Relaxed surfaces of Lu2Co2I (P63/mmc)

Miller indices refer to the conventional cell with roughly a = 3.9 Å, c = 16.6 Å. A slab's termination, or an adsorbate's site, needn't be the most stable one. Unless it was free, the lattice is the bulk crystal's, which may come from another functional.

A (0001) slab (4 Co, 2 I and 4 Lu atoms, net moment 5.6 μB), relaxed in r2SCAN with the first 4 atoms held:
10
Lattice="3.9383 0 0 -1.9692 3.4107 0 0 0 29.4001" pbc="T T F"
I 0 2.274 13.482
Lu 0 0 15.919
Co 1.969 1.137 17.556
Co 0 2.274 17.706
Lu 0 0 7.669
Co 0 2.274 9.251
Co 1.969 1.137 9.412
Lu 0 0 11.057
Lu 0 0 19.479
I 1.969 1.137 21.578

A (11-20) slab (24 Co, 12 I and 24 Lu atoms, net moment 28.3 μB), relaxed in r2SCAN:
60
Lattice="6.8214 0 0 0 16.5972 0 0 0 25.0858" pbc="T T F"
I 5.289 4.149 7.124
I 1.533 12.448 7.124
Co 1.143 0.052 7.741
Co 1.143 8.246 7.741
Co 5.678 8.351 7.741
Co 5.678 16.545 7.741
Lu 3.439 1.67 7.765
Lu 3.439 6.628 7.765
Lu 3.383 9.969 7.765
Lu 3.383 14.927 7.765
Lu 6.821 1.702 9.509
I 2.118 4.149 9.451
Lu 6.821 6.597 9.509
Lu 0.001 10 9.509
I 4.703 12.448 9.451
Lu 0.001 14.895 9.509
Co 4.546 0.108 9.632
Co 4.546 8.191 9.632
Co 2.276 8.406 9.632
Co 2.276 16.49 9.632
I 5.584 4.149 11.505
I 1.237 12.448 11.505
Co 1.129 0.09 11.564
Lu 3.404 1.713 11.595
Lu 3.404 6.585 11.595
Co 1.129 8.208 11.564
Co 5.692 8.389 11.564
Lu 3.418 10.012 11.595
Lu 3.418 14.884 11.595
Co 5.692 16.507 11.564
Co 4.54 0.09 13.521
Lu 6.814 1.713 13.491
Lu 6.814 6.585 13.491
Co 4.54 8.208 13.521
Co 2.281 8.389 13.521
Lu 0.007 10.012 13.491
Lu 0.007 14.884 13.491
Co 2.281 16.507 13.521
I 2.173 4.149 13.581
I 4.648 12.448 13.581
Co 1.135 0.108 15.454
Co 1.135 8.191 15.454
Co 5.686 8.406 15.454
Co 5.686 16.49 15.454
Lu 3.41 1.702 15.576
I 5.529 4.149 15.635
Lu 3.41 6.597 15.576
Lu 3.411 10 15.576
I 1.293 12.448 15.635
Lu 3.411 14.895 15.576
Co 4.554 0.052 17.345
Lu 0.028 1.67 17.321
Lu 0.028 6.628 17.321
Co 4.554 8.246 17.345
Co 2.267 8.351 17.345
Lu 6.793 9.969 17.321
Lu 6.793 14.927 17.321
Co 2.267 16.545 17.345
I 1.878 4.149 17.962
I 4.943 12.448 17.962

A (0001) slab (8 Co, 4 I and 8 Lu atoms, net moment 11 μB), relaxed in r2SCAN:
20
Lattice="3.9383 0 0 0 6.8214 0 0 0 31.8372" pbc="T T F"
I 1.969 5.647 7.797
Lu 1.969 3.498 10.116
Lu 0 6.747 10.058
Co 1.969 1.134 11.671
Co 0 2.269 11.715
Co 0 4.558 11.773
Co 1.969 5.697 11.947
Lu 0 0.034 13.507
Lu 1.969 3.38 13.481
I 1.969 1.143 15.907
I 0 4.553 15.93
Lu 1.969 3.445 18.33
Lu 0 6.791 18.356
Co 0 2.286 19.89
Co 1.969 1.147 20.064
Co 1.969 5.68 20.122
Co 0 4.545 20.166
Lu 0 0.088 21.722
Lu 1.969 3.336 21.779
I 0 2.236 24.041

A (10-13) slab (16 Co, 8 I and 16 Lu atoms, net moment 20.4 μB), relaxed in r2SCAN:
40
Lattice="3.9383 0 0 1.9692 19.4978 0 0 0 25.8069" pbc="T T F"
Co 1.969 18.306 7.607
Lu 3.938 16.311 7.796
I 3.939 13.049 8.022
Lu 1.969 10.208 8.18
Co 3.938 8.391 8.35
I 1.969 3.074 8.636
Co 1.969 7.637 9.126
Lu 3.938 5.573 9.176
Lu 3.938 19.192 9.409
Co 1.969 17.122 9.506
Lu 1.969 14.503 10.521
Co 3.938 16.61 10.551
Lu 3.938 8.56 10.916
Co 1.969 6.518 11.074
I 1.97 11.27 11.175
I 3.938 1.168 11.646
Lu 1.969 3.811 11.947
Co 3.938 5.8 11.911
Co 3.938 15.243 12.376
Lu 1.969 17.377 12.358
Lu 3.939 12.67 13.449
Co 1.969 14.803 13.431
Co 3.938 4.748 13.896
Lu 1.969 6.737 13.86
I 3.938 9.381 14.161
I 3.938 18.777 14.632
Co 1.969 4.031 14.733
Lu 3.938 1.988 14.891
Co 1.969 13.436 15.256
Lu 3.938 15.543 15.286
Co 3.938 12.924 16.301
Lu 1.969 10.854 16.398
Lu 3.938 4.976 16.631
Co 1.969 2.911 16.681
I 1.969 7.474 17.171
Co 3.938 2.158 17.457
Lu 1.969 0.34 17.627
I 1.968 16.997 17.785
Lu 1.969 13.735 18.011
Co 3.938 11.74 18.2

A (11-23) slab (24 Co, 12 I and 24 Lu atoms, net moment 28.7 μB), relaxed in r2SCAN with the first 23 atoms held:
60
Lattice="6.8214 0 0 3.4107 17.6172 0 0 0 26.5916" pbc="T T F"
Lu 6.821 12.703 11.33
I 2.274 1.268 11.441
Lu 3.411 7.45 11.551
Co 9.095 14.245 11.879
Co 4.548 14.386 11.93
Lu 6.821 3.564 12.258
I 7.958 9.746 12.368
Lu 6.821 15.929 12.479
Co 4.548 5.106 12.807
Co 2.274 5.247 12.857
Lu 3.411 12.042 13.185
I 5.684 0.608 13.296
Lu 6.821 6.79 13.406
Co 5.684 13.585 13.735
Co 7.958 13.726 13.785
Lu 3.411 2.904 14.113
I 4.548 9.086 14.223
Lu 3.411 15.268 14.334
Co 1.137 4.446 14.662
Co 5.684 4.587 14.712
Lu 6.821 11.382 15.041
I 5.684 17.564 15.151
Lu 3.411 6.13 15.261
Lu 6.898 13.973 7.801
Co 4.577 15.499 8.273
Co 9.104 15.5 8.272
I 7.949 11.079 8.365
Lu 6.762 4.987 8.699
Lu 6.827 17.097 8.847
I 5.541 2.012 9.161
Co 2.261 6.456 9.244
Co 4.562 6.483 9.231
Lu 3.364 13.33 9.459
Lu 6.873 8.106 9.786
Co 5.687 14.848 10.045
Co 7.963 15.07 10.121
Lu 3.474 4.281 10.357
I 4.57 10.453 10.423
Lu 3.444 16.581 10.522
Co 1.144 5.737 10.979
Co 5.703 5.97 11.057
Co 9.121 12.895 15.558
Co 4.577 13.109 15.621
Lu 6.825 2.198 16.049
I 7.981 8.36 16.17
Lu 6.869 14.613 16.324
Co 4.526 3.706 16.461
Co 2.258 3.929 16.533
Lu 3.461 10.755 16.795
Lu 6.75 5.448 17.147
I 9.094 16.864 17.071
Co 5.724 12.307 17.317
Co 8.011 12.391 17.379
Lu 3.308 1.568 17.782
Lu 3.529 14.024 17.868
I 4.524 7.665 18.211
Co 5.648 3.234 18.298
Co 1.132 3.278 18.288
Lu 3.46 4.767 18.783
I 5.703 16.193 18.94

A (10-12) slab (16 Co, 8 I and 16 Lu atoms, net moment 17 μB), relaxed in r2SCAN:
40
Lattice="3.9383 0 0 0 17.9443 0 0 0 26.807" pbc="T T F"
I 0 10.586 7.535
Lu 0 16.615 7.731
Lu 1.969 8.045 8.043
Co 1.969 14.913 8.277
Co 0 6.237 8.454
I 1.969 1.086 8.972
Co 1.969 5.608 9.314
Co 0 14.477 9.269
Lu 1.969 12.38 9.508
Lu 0 3.615 9.61
Lu 1.969 15.567 10.793
I 1.969 9.352 10.949
Lu 0 6.732 10.975
Co 0 13.398 11.242
Co 1.969 4.703 11.377
Co 0 4.136 12.323
Co 1.969 13.214 12.352
I 0 17.553 12.575
Lu 1.969 2.22 12.728
Lu 0 11.163 12.843
Lu 0 14.354 13.964
Lu 1.969 5.352 14.079
I 0 7.964 14.232
Co 0 3.436 14.484
Co 1.969 12.303 14.455
Co 1.969 2.869 15.43
Co 0 12.118 15.565
Lu 0 0.84 15.832
I 1.969 16.165 15.858
Lu 1.969 9.95 16.014
Lu 0 3.957 17.197
Lu 1.969 13.137 17.299
Co 1.969 1.964 17.493
Co 0 11.039 17.538
I 1.969 6.486 17.835
Co 0 1.335 18.353
Co 1.969 10.604 18.53
Lu 1.969 17.471 18.764
Lu 0 8.902 19.076
I 0 14.93 19.272

A (10-10) slab (16 Co, 8 I and 16 Lu atoms, net moment 23.4 μB), relaxed in r2SCAN:
40
Lattice="3.9383 0 0 0 16.5972 0 0 0 27.7458" pbc="T T F"
I 0 12.448 7.519
Co 0 8.453 7.64
Co 0 16.442 7.64
Lu 1.969 1.495 8.757
Lu 1.969 6.804 8.757
Lu 1.969 10.131 8.784
Lu 1.969 14.764 8.784
I 0 4.149 9.056
Co 0 8.463 9.888
Co 0 16.433 9.888
Co 1.969 8.302 11.025
Co 1.969 16.594 11.025
I 1.969 12.448 11.185
Lu 0 1.641 12.122
Lu 0 6.658 12.122
Lu 0 10.031 12.211
Lu 0 14.864 12.211
I 1.969 4.149 12.972
Co 1.969 8.39 13.316
Co 1.969 16.505 13.316
Co 0 0.092 14.43
Co 0 8.207 14.43
I 0 12.448 14.774
Lu 1.969 1.733 15.535
Lu 1.969 6.566 15.535
Lu 1.969 9.94 15.624
Lu 1.969 14.956 15.624
I 0 4.149 16.561
Co 0 0.003 16.721
Co 0 8.296 16.721
Co 1.969 0.164 17.858
Co 1.969 8.134 17.858
I 1.969 12.448 18.689
Lu 0 1.833 18.961
Lu 0 6.466 18.961
Lu 0 9.794 18.988
Lu 0 15.102 18.988
Co 1.969 0.155 20.106
Co 1.969 8.144 20.106
I 1.969 4.149 20.226

A (11-22) slab (24 Co, 12 I and 24 Lu atoms, net moment 28.4 μB), relaxed in r2SCAN:
60
Lattice="6.8214 0 0 0 17.0581 0 0 0 26.7357" pbc="T T F"
I 1.127 11.586 7.589
Lu 6.761 5.677 8.329
Lu 3.32 13.86 8.377
Co 2.28 7.172 8.726
Co 4.591 7.235 8.709
Co 5.649 15.512 8.653
Co 1.118 15.606 8.68
I 5.432 2.78 8.895
Lu 3.388 0.095 9.029
Lu 0.124 8.9 9.077
I 4.564 11.172 9.581
Lu 3.486 5.141 10.019
Lu 6.789 13.477 10
Co 1.156 6.661 10.531
Co 2.249 15.037 10.501
Co 4.527 15.26 10.53
Co 5.718 6.897 10.587
Lu 6.813 16.848 10.751
Lu 3.412 8.432 10.87
I 2.154 2.271 11.121
I 1.181 10.725 11.615
Lu 0 4.616 12
Lu 3.424 13.065 12.081
Co 4.55 6.192 12.393
Co 5.686 14.678 12.39
Co 1.12 14.839 12.426
Co 2.29 6.361 12.453
Lu 3.408 16.429 12.772
Lu 0.012 7.933 12.885
I 5.612 1.79 13.152
I 4.62 10.268 13.584
Lu 3.399 4.124 13.851
Lu 0.002 12.687 13.964
Co 1.121 5.696 14.283
Co 5.682 5.865 14.343
Co 2.291 14.277 14.31
Co 4.546 14.437 14.346
Lu 3.411 7.441 14.736
Lu 6.808 16.05 14.655
I 2.23 1.332 15.121
I 1.257 9.786 15.615
Lu 6.82 3.625 15.866
Lu 3.419 12.267 15.985
Co 4.514 5.16 16.149
Co 2.255 5.396 16.204
Co 5.705 13.856 16.206
Co 1.161 14.078 16.235
Lu 6.746 6.916 16.717
Lu 3.443 15.638 16.736
I 5.669 0.885 17.154
Lu 3.286 3.157 17.658
Lu 0.022 11.963 17.707
I 4.8 9.277 17.841
Co 5.641 4.822 18.027
Co 1.131 4.885 18.01
Co 2.293 13.509 18.055
Co 4.583 13.603 18.083
Lu 3.471 6.38 18.406
Lu 0.09 15.256 18.359
I 2.284 0.471 19.146

A (11-22) slab (24 Co, 12 I and 24 Lu atoms, net moment 29 μB), relaxed in r2SCAN with the first 24 atoms held:
60
Lattice="6.8214 0 0 0 17.0581 0 0 0 26.1731" pbc="T T F"
I 2.274 3.128 10.889
I 1.137 11.657 10.889
Lu 0 5.499 11.452
Lu 3.411 14.028 11.452
Co 4.548 7.092 11.83
Co 5.684 15.621 11.83
Co 2.274 7.238 11.865
Co 1.137 15.767 11.865
Lu 3.411 0.302 12.243
Lu 0 8.831 12.243
I 5.684 2.673 12.805
I 4.548 11.202 12.805
Lu 3.411 5.045 13.368
Lu 0 13.574 13.368
Co 1.137 6.638 13.746
Co 2.274 15.167 13.746
Co 5.684 6.783 13.78
Co 4.548 15.312 13.78
Lu 3.411 8.376 14.158
Lu 0 16.906 14.158
I 2.274 2.219 14.721
I 1.137 10.748 14.721
Lu 0 4.59 15.284
Lu 3.411 13.119 15.284
Lu 6.752 6.467 7.756
Lu 3.48 14.996 7.756
Co 2.239 7.996 8.116
Co 4.539 8.004 8.106
Co 1.172 16.525 8.116
Co 5.694 16.533 8.106
Lu 3.405 1.102 8.522
Lu 0.006 9.631 8.522
I 5.555 3.589 8.569
I 4.677 12.119 8.569
Lu 3.462 5.975 9.505
Lu 6.771 14.504 9.505
Co 1.131 7.486 9.939
Co 2.28 16.015 9.939
Co 5.681 7.731 9.992
Co 4.551 16.26 9.992
Lu 0.032 0.758 10.238
Lu 3.379 9.287 10.238
Co 4.509 6.137 15.635
Co 5.723 14.666 15.635
Co 2.236 6.366 15.674
Co 1.175 14.895 15.674
Lu 6.757 7.933 16.212
Lu 3.475 16.462 16.212
I 5.68 1.729 16.698
I 4.552 10.258 16.698
Lu 3.297 4.115 17.123
Lu 0.114 12.644 17.123
Co 1.081 5.76 17.445
Co 2.329 14.289 17.445
Co 5.609 5.822 17.5
Co 4.623 14.351 17.5
Lu 3.282 7.517 17.805
Lu 0.129 16.046 17.805
I 2.291 1.248 18.629
I 1.12 9.777 18.629

A (11-21) slab (24 Co, 12 I and 24 Lu atoms, net moment 28.8 μB), relaxed in r2SCAN with the first 22 atoms held:
60
Lattice="6.8214 0 0 3.4107 16.7136 0 0 0 26.6855" pbc="T T F"
I 2.274 3.656 11.244
Lu 6.821 6.077 11.531
Co 4.548 7.702 11.724
Co 2.274 7.851 11.741
Lu 6.821 9.477 11.934
I 4.548 11.897 12.221
Lu 6.821 14.317 12.509
Co 9.095 15.943 12.702
Co 4.548 16.092 12.719
Lu 3.411 1.004 12.912
I 5.684 3.424 13.199
Lu 3.411 5.845 13.486
Co 7.958 7.47 13.679
Co 5.684 7.619 13.697
Lu 3.411 9.245 13.89
I 7.958 11.665 14.177
Lu 3.411 14.085 14.464
Co 5.684 15.711 14.657
Co 7.958 15.86 14.675
Lu 6.821 0.772 14.868
I 2.274 3.192 15.155
Lu 6.821 5.613 15.442
Lu 6.739 6.609 7.761
I 4.881 12.393 7.845
Co 2.23 8.171 7.925
Co 4.531 8.167 7.921
Lu 6.78 9.869 8.125
Lu 6.766 14.796 8.728
I 5.54 3.859 8.887
Co 9.08 16.416 8.896
Co 4.541 16.52 8.922
Lu 3.4 1.374 9.141
Lu 3.45 6.326 9.542
Co 7.947 7.894 9.799
Co 5.678 8.134 9.824
Lu 3.385 9.7 9.871
I 8.068 12.135 10.111
Lu 3.399 14.559 10.476
Co 5.68 16.116 10.773
Co 7.956 16.341 10.794
Lu 6.83 1.231 10.89
Co 4.519 7.181 15.608
Co 2.256 7.414 15.626
Lu 6.784 8.975 15.941
I 4.675 11.418 16.298
Lu 6.843 13.876 16.518
Co 9.118 15.476 16.584
Co 4.58 15.688 16.61
Lu 3.45 0.609 16.938
I 5.679 2.96 17.163
Lu 3.303 5.338 17.333
Co 7.923 7.021 17.455
Co 5.628 7.077 17.5
Lu 3.336 8.717 17.677
Lu 3.401 13.719 18.257
Co 5.718 15.317 18.466
Co 8.004 15.44 18.481
Lu 0.104 0.4 18.583
I 8.33 11.173 18.55
I 2.289 2.728 19.148
